Relaxed surfaces of Mg2Zr3Sn3N (P63/mcm)

Miller indices refer to the conventional cell with roughly a = 8.4 Å, c = 5.7 Å. A slab's termination, or an adsorbate's site, needn't be the most stable one. Unless it was free, the lattice is the bulk crystal's, which may come from another functional.

A (10-10) slab (8 Mg, 4 N, 12 Sn and 12 Zr atoms), relaxed in RPBE:
36
Lattice="5.8403 0 0 0 8.5048 0 0 0 28.3598" pbc="T T F"
Sn 1.46 2.57 7.374
Sn 4.38 5.934 7.374
Mg 0 0 7.879
Mg 2.92 0 7.879
Zr 4.38 3.363 8.901
Zr 1.46 5.141 8.901
Sn 4.38 0.775 10.414
Sn 1.46 7.73 10.414
Zr 1.46 2.437 10.521
N 0 4.252 10.493
N 2.92 4.252 10.493
Zr 4.38 6.068 10.521
Zr 4.38 3.304 12.069
Zr 1.46 5.2 12.069
Mg 0 0 12.895
Mg 2.92 0 12.895
Sn 1.46 2.53 13.51
Sn 4.38 5.974 13.51
Sn 4.38 1.722 14.85
Sn 1.46 6.783 14.85
Mg 0 4.252 15.465
Mg 2.92 4.252 15.465
Zr 1.46 0.948 16.291
Zr 4.38 7.557 16.291
Zr 4.38 1.816 17.839
Zr 1.46 6.689 17.839
N 0 0 17.867
N 2.92 0 17.867
Sn 1.46 3.478 17.946
Sn 4.38 5.027 17.946
Zr 1.46 0.889 19.459
Zr 4.38 7.616 19.459
Mg 0 4.252 20.481
Mg 2.92 4.252 20.481
Sn 4.38 1.682 20.986
Sn 1.46 6.823 20.986

A (10-10) slab with H added as an adsorbate (1 H, 16 Mg, 8 N, 24 Sn and 24 Zr atoms), relaxed in RPBE with the first 36 atoms held:
73
Lattice="5.8403 8.5048 0 -5.8403 8.5048 0 0 0 28.3598" pbc="T T F"
Sn 1.46 2.57 6.124
Sn -1.46 5.934 6.124
Sn 1.46 11.075 6.124
Sn -1.46 14.439 6.124
Mg 0 0 6.629
Mg -2.92 8.505 6.629
Mg 0 8.505 6.629
Mg 2.92 8.505 6.629
Zr -1.46 3.363 7.651
Zr 1.46 5.141 7.651
Zr -1.46 11.868 7.651
Zr 1.46 13.646 7.651
N -2.92 4.252 9.243
N 0 4.252 9.243
N 2.92 4.252 9.243
Sn -4.38 7.73 9.164
Sn 1.46 7.73 9.164
Sn -1.46 9.279 9.164
Sn 4.38 9.279 9.164
N 0 12.757 9.243
Zr 1.46 2.437 9.271
Zr -1.46 6.068 9.271
Zr 1.46 10.941 9.271
Zr -1.46 14.573 9.271
Zr -1.46 3.304 10.819
Zr 1.46 5.2 10.819
Zr -1.46 11.809 10.819
Zr 1.46 13.705 10.819
Mg 0 0 11.645
Mg -2.92 8.505 11.645
Mg 0 8.505 11.645
Mg 2.92 8.505 11.645
Sn 1.46 2.53 12.26
Sn -1.46 5.974 12.26
Sn 1.46 11.035 12.26
Sn -1.46 14.479 12.26
Sn -4.377 6.788 13.605
Sn 1.456 6.788 13.605
Sn 4.38 10.219 13.565
Sn -1.46 10.25 13.624
Mg 0.007 4.235 14.176
Mg 2.922 4.273 14.245
Mg 2.913 12.74 14.176
Mg -0.002 12.778 14.245
Zr 4.38 7.532 15.047
Zr -1.46 7.597 15.05
Zr -4.394 9.455 15.027
Zr 1.473 9.455 15.027
Zr 4.38 10.376 16.514
N 0.004 0.037 16.579
Sn -1.46 5.024 16.581
Zr -4.353 6.685 16.609
Zr 1.433 6.685 16.609
N 2.916 8.542 16.579
Zr -1.46 10.277 16.644
Sn 1.451 3.473 16.699
N -2.92 8.471 16.654
N 0 8.471 16.654
Sn 1.47 11.978 16.699
Sn -1.46 13.565 16.764
Zr 4.38 7.742 18.197
Zr -4.363 9.385 18.184
Zr 1.443 9.385 18.184
Zr -1.46 7.477 18.29
Mg -2.901 4.533 19.18
Mg -0.019 4.533 19.18
Mg -2.948 12.609 19.249
Mg 0.027 12.609 19.249
H -1.46 5.906 19.642
Sn 4.38 10.394 19.613
Sn -4.635 6.859 19.745
Sn 1.715 6.859 19.745
Sn -1.46 10.087 19.793

A (10-10) slab with H added as an adsorbate (1 H, 16 Mg, 8 N, 24 Sn and 24 Zr atoms), relaxed in RPBE with the first 36 atoms held:
73
Lattice="5.8403 8.5048 0 -5.8403 8.5048 0 0 0 28.3598" pbc="T T F"
Sn 1.46 2.57 6.124
Sn -1.46 5.934 6.124
Sn 1.46 11.075 6.124
Sn -1.46 14.439 6.124
Mg 0 0 6.629
Mg -2.92 8.505 6.629
Mg 0 8.505 6.629
Mg 2.92 8.505 6.629
Zr -1.46 3.363 7.651
Zr 1.46 5.141 7.651
Zr -1.46 11.868 7.651
Zr 1.46 13.646 7.651
N -2.92 4.252 9.243
N 0 4.252 9.243
N 2.92 4.252 9.243
Sn -4.38 7.73 9.164
Sn 1.46 7.73 9.164
Sn -1.46 9.279 9.164
Sn 4.38 9.279 9.164
N 0 12.757 9.243
Zr 1.46 2.437 9.271
Zr -1.46 6.068 9.271
Zr 1.46 10.941 9.271
Zr -1.46 14.573 9.271
Zr -1.46 3.304 10.819
Zr 1.46 5.2 10.819
Zr -1.46 11.809 10.819
Zr 1.46 13.705 10.819
Mg 0 0 11.645
Mg -2.92 8.505 11.645
Mg 0 8.505 11.645
Mg 2.92 8.505 11.645
Sn 1.46 2.53 12.26
Sn -1.46 5.974 12.26
Sn 1.46 11.035 12.26
Sn -1.46 14.479 12.26
Sn -4.386 6.778 13.628
Sn 1.468 6.804 13.595
Sn -1.465 10.229 13.611
Sn 4.382 10.228 13.583
Mg 0.001 4.262 14.153
Mg 2.912 4.258 14.211
Mg 2.907 12.743 14.217
Mg -0.012 12.751 14.239
Zr -1.443 7.547 15.019
Zr 4.381 7.57 15.037
Zr -4.368 9.443 15.038
Zr 1.458 9.49 15.045
Sn -1.413 4.986 16.641
Zr 1.413 6.703 16.575
N -2.993 8.515 16.63
N -0.059 8.491 16.605
N 2.866 8.523 16.6
N 5.783 8.535 16.613
Zr -1.514 10.298 16.624
Zr 4.335 10.335 16.566
Sn 1.411 3.496 16.679
Zr -4.417 6.732 16.664
Sn 1.452 12.003 16.748
Sn -1.503 13.533 16.714
H -3.176 6.297 18.185
Zr -1.608 7.581 18.178
Zr 4.255 7.619 18.194
Zr 1.365 9.37 18.209
Zr -4.569 9.457 18.217
Mg 2.841 4.226 19.236
Mg -0.081 4.238 19.25
Mg -2.99 4.401 19.327
Mg -0.076 12.699 19.252
Sn 1.412 6.812 19.732
Sn 4.211 10.213 19.729
Sn -1.567 10.142 19.763
Sn -4.729 6.926 19.913

A (10-10) slab with H added as an adsorbate (1 H, 16 Mg, 8 N, 24 Sn and 24 Zr atoms), relaxed in RPBE with the first 36 atoms held:
73
Lattice="5.8403 8.5048 0 -5.8403 8.5048 0 0 0 28.3598" pbc="T T F"
Sn 1.46 2.57 6.124
Sn -1.46 5.934 6.124
Sn 1.46 11.075 6.124
Sn -1.46 14.439 6.124
Mg 0 0 6.629
Mg -2.92 8.505 6.629
Mg 0 8.505 6.629
Mg 2.92 8.505 6.629
Zr -1.46 3.363 7.651
Zr 1.46 5.141 7.651
Zr -1.46 11.868 7.651
Zr 1.46 13.646 7.651
N -2.92 4.252 9.243
N 0 4.252 9.243
N 2.92 4.252 9.243
Sn -4.38 7.73 9.164
Sn 1.46 7.73 9.164
Sn -1.46 9.279 9.164
Sn 4.38 9.279 9.164
N 0 12.757 9.243
Zr 1.46 2.437 9.271
Zr -1.46 6.068 9.271
Zr 1.46 10.941 9.271
Zr -1.46 14.573 9.271
Zr -1.46 3.304 10.819
Zr 1.46 5.2 10.819
Zr -1.46 11.809 10.819
Zr 1.46 13.705 10.819
Mg 0 0 11.645
Mg -2.92 8.505 11.645
Mg 0 8.505 11.645
Mg 2.92 8.505 11.645
Sn 1.46 2.53 12.26
Sn -1.46 5.974 12.26
Sn 1.46 11.035 12.26
Sn -1.46 14.479 12.26
Sn -4.38 6.781 13.584
Sn 1.46 6.774 13.611
Sn -1.46 10.22 13.602
Sn 4.38 10.22 13.602
Mg -0.002 4.244 14.209
Mg -2.917 4.254 14.204
Mg -2.919 12.749 14.209
Mg -0.003 12.759 14.204
Zr -1.45 7.551 15.041
Zr 4.37 7.551 15.041
Zr 1.46 9.442 15.003
Zr -4.38 9.455 15.038
Zr -4.38 6.674 16.553
Zr 1.46 6.702 16.616
N -5.834 8.496 16.601
N -2.927 8.496 16.601
N -0.009 8.493 16.625
N 2.929 8.493 16.625
Zr -1.456 10.309 16.602
Zr 4.376 10.309 16.602
Sn 1.46 3.476 16.696
Sn -1.455 5.008 16.695
Sn 1.46 11.991 16.665
Sn -1.465 13.513 16.695
Zr 1.46 9.437 18.135
Zr -1.525 7.594 18.201
Zr 4.445 7.594 18.201
Zr -4.38 9.374 18.206
Mg -0.004 4.106 19.226
Mg -2.916 12.611 19.226
Mg 0.001 12.712 19.221
Mg 2.919 12.712 19.221
Sn 1.46 6.719 19.681
Sn -4.38 6.785 19.71
Sn -1.397 10.108 19.767
Sn 4.317 10.108 19.767
H 1.46 7.047 21.389
